Relaxed surfaces of AgNiVO4 (R-3)

Miller indices refer to the conventional cell with roughly a = 5.0 Å, c = 25.7 Å. A slab's termination, or an adsorbate's site, needn't be the most stable one. Unless it was free, the lattice is the bulk crystal's, which may come from another functional.

A (0001) slab with CO added as an adsorbate (4 Ag, 1 C, 4 Ni, 17 O and 4 V atoms), relaxed in r2SCAN+rVV10 with the first 14 atoms held:
30
Lattice="4.953 0 0 0 8.5788 0 0 0 21.4079" pbc="T T F"
Ag 1.25 6.5 5.868
O 2.261 4.634 6.031
O 0.262 8.446 5.992
Ag 2.355 1.406 6.363
V 2.377 4.408 7.697
V 4.947 8.546 7.68
O 3.202 2.899 8.117
O 3.267 0.008 8.161
O 0.735 1.436 8.238
O 0.773 4.377 8.345
O 3.227 5.737 8.409
O 0.741 7.201 8.444
Ni 4.855 2.913 9.374
Ni 2.445 7.192 9.495
Ni 2.414 1.47 9.406
Ni 4.885 5.749 9.542
O 4.08 1.453 10.512
O 1.593 2.937 10.52
O 1.566 0.07 10.567
O 4.02 4.285 10.639
O 4.089 7.239 10.641
O 1.623 5.706 10.672
V 4.903 0.085 11.166
V 2.405 4.287 11.178
O 4.949 0.123 12.902
O 2.224 4.275 12.98
Ag 0.716 6.778 13.432
Ag 0.415 2.026 13.637
C 1.207 4.804 13.706
O 0.519 4.009 14.355

A (0001) slab with CO added as an adsorbate (4 Ag, 1 C, 4 Ni, 17 O and 4 V atoms), relaxed in r2SCAN+rVV10 with the first 14 atoms held:
30
Lattice="4.953 0 0 0 8.5788 0 0 0 21.4079" pbc="T T F"
Ag 1.25 6.5 5.868
O 2.261 4.634 6.031
O 0.262 8.446 5.992
Ag 2.355 1.406 6.363
V 2.377 4.408 7.697
V 4.947 8.546 7.68
O 3.202 2.899 8.117
O 3.267 0.008 8.161
O 0.735 1.436 8.238
O 0.773 4.377 8.345
O 3.227 5.737 8.409
O 0.741 7.201 8.444
Ni 4.855 2.913 9.374
Ni 2.445 7.192 9.495
Ni 2.428 1.452 9.378
Ni 4.878 5.753 9.542
O 1.619 2.933 10.43
O 4.085 1.459 10.48
O 1.586 0.074 10.562
O 1.606 5.718 10.702
O 4.091 7.217 10.715
O 4.054 4.293 10.752
V 4.918 0.106 11.177
V 2.375 4.251 11.207
Ag 0.187 5.421 12.782
O 0.047 0.307 12.857
O 2.052 4.086 12.905
Ag 1.069 2.149 13.03
C 3.775 6.507 13.818
O 2.9 7.044 14.284

A (0001) slab (4 Ag, 4 Ni, 16 O and 4 V atoms), relaxed in r2SCAN+rVV10 with the first 14 atoms held:
28
Lattice="4.953 0 0 0 8.5788 0 0 0 21.4079" pbc="T T F"
Ag 1.25 6.5 5.868
O 2.261 4.634 6.031
O 0.262 8.446 5.992
Ag 2.355 1.406 6.363
V 2.377 4.408 7.697
V 4.947 8.546 7.68
O 3.202 2.899 8.117
O 3.267 0.008 8.161
O 0.735 1.436 8.238
O 0.773 4.377 8.345
O 3.227 5.737 8.409
O 0.741 7.201 8.444
Ni 4.855 2.913 9.374
Ni 2.445 7.192 9.495
Ni 2.43 1.471 9.378
Ni 4.875 5.743 9.559
O 1.576 0.077 10.529
O 4.078 1.465 10.538
O 1.602 2.914 10.461
O 4.027 4.281 10.682
O 1.613 5.746 10.707
O 4.087 7.248 10.711
V 4.928 0.11 11.177
V 2.392 4.246 11.225
Ag 1.269 6.706 12.743
O 0.223 0.184 12.895
O 2.216 4.08 12.907
Ag 1.227 2.12 13.011

A (0001) slab (4 Ag, 4 Ni, 16 O and 4 V atoms), relaxed in HSE06+D4 with the first 14 atoms held:
28
Lattice="4.953 0 0 0 8.5788 0 0 0 21.4079" pbc="T T F"
Ag 1.25 6.5 5.868
O 2.261 4.634 6.031
O 0.262 8.446 5.992
Ag 2.355 1.406 6.363
V 2.377 4.408 7.697
V 4.947 8.546 7.68
O 3.202 2.899 8.117
O 3.267 0.008 8.161
O 0.735 1.436 8.238
O 0.773 4.377 8.345
O 3.227 5.737 8.409
O 0.741 7.201 8.444
Ni 4.855 2.913 9.374
Ni 2.445 7.192 9.495
Ni 2.428 1.476 9.404
Ni 4.877 5.741 9.581
O 1.608 2.934 10.497
O 1.551 0.075 10.554
O 4.088 1.45 10.568
O 4.005 4.281 10.714
O 1.622 5.737 10.741
O 4.096 7.265 10.738
V 4.924 0.108 11.193
V 2.39 4.253 11.244
Ag 1.248 6.68 12.813
O 0.203 0.178 12.893
O 2.225 4.1 12.911
Ag 1.192 2.142 13.063

A (0001) slab with CO added as an adsorbate (4 Ag, 1 C, 4 Ni, 17 O and 4 V atoms), relaxed in HSE06+D4 with the first 14 atoms held:
30
Lattice="4.953 0 0 0 8.5788 0 0 0 21.4079" pbc="T T F"
Ag 1.25 6.5 5.868
O 2.261 4.634 6.031
O 0.262 8.446 5.992
Ag 2.355 1.406 6.363
V 2.377 4.408 7.697
V 4.947 8.546 7.68
O 3.202 2.899 8.117
O 3.267 0.008 8.161
O 0.735 1.436 8.238
O 0.773 4.377 8.345
O 3.227 5.737 8.409
O 0.741 7.201 8.444
Ni 4.855 2.913 9.374
Ni 2.445 7.192 9.495
Ni 2.416 1.471 9.433
Ni 4.881 5.748 9.563
O 4.094 1.436 10.544
O 1.543 0.068 10.59
O 1.603 2.958 10.55
O 3.993 4.282 10.675
O 1.636 5.682 10.701
O 4.097 7.259 10.668
V 4.904 0.083 11.189
V 2.401 4.286 11.208
O 0.014 0.117 12.907
O 2.234 4.257 12.998
Ag 0.745 6.778 13.501
Ag 0.444 1.997 13.736
C 1.257 4.787 13.768
O 0.612 3.994 14.448
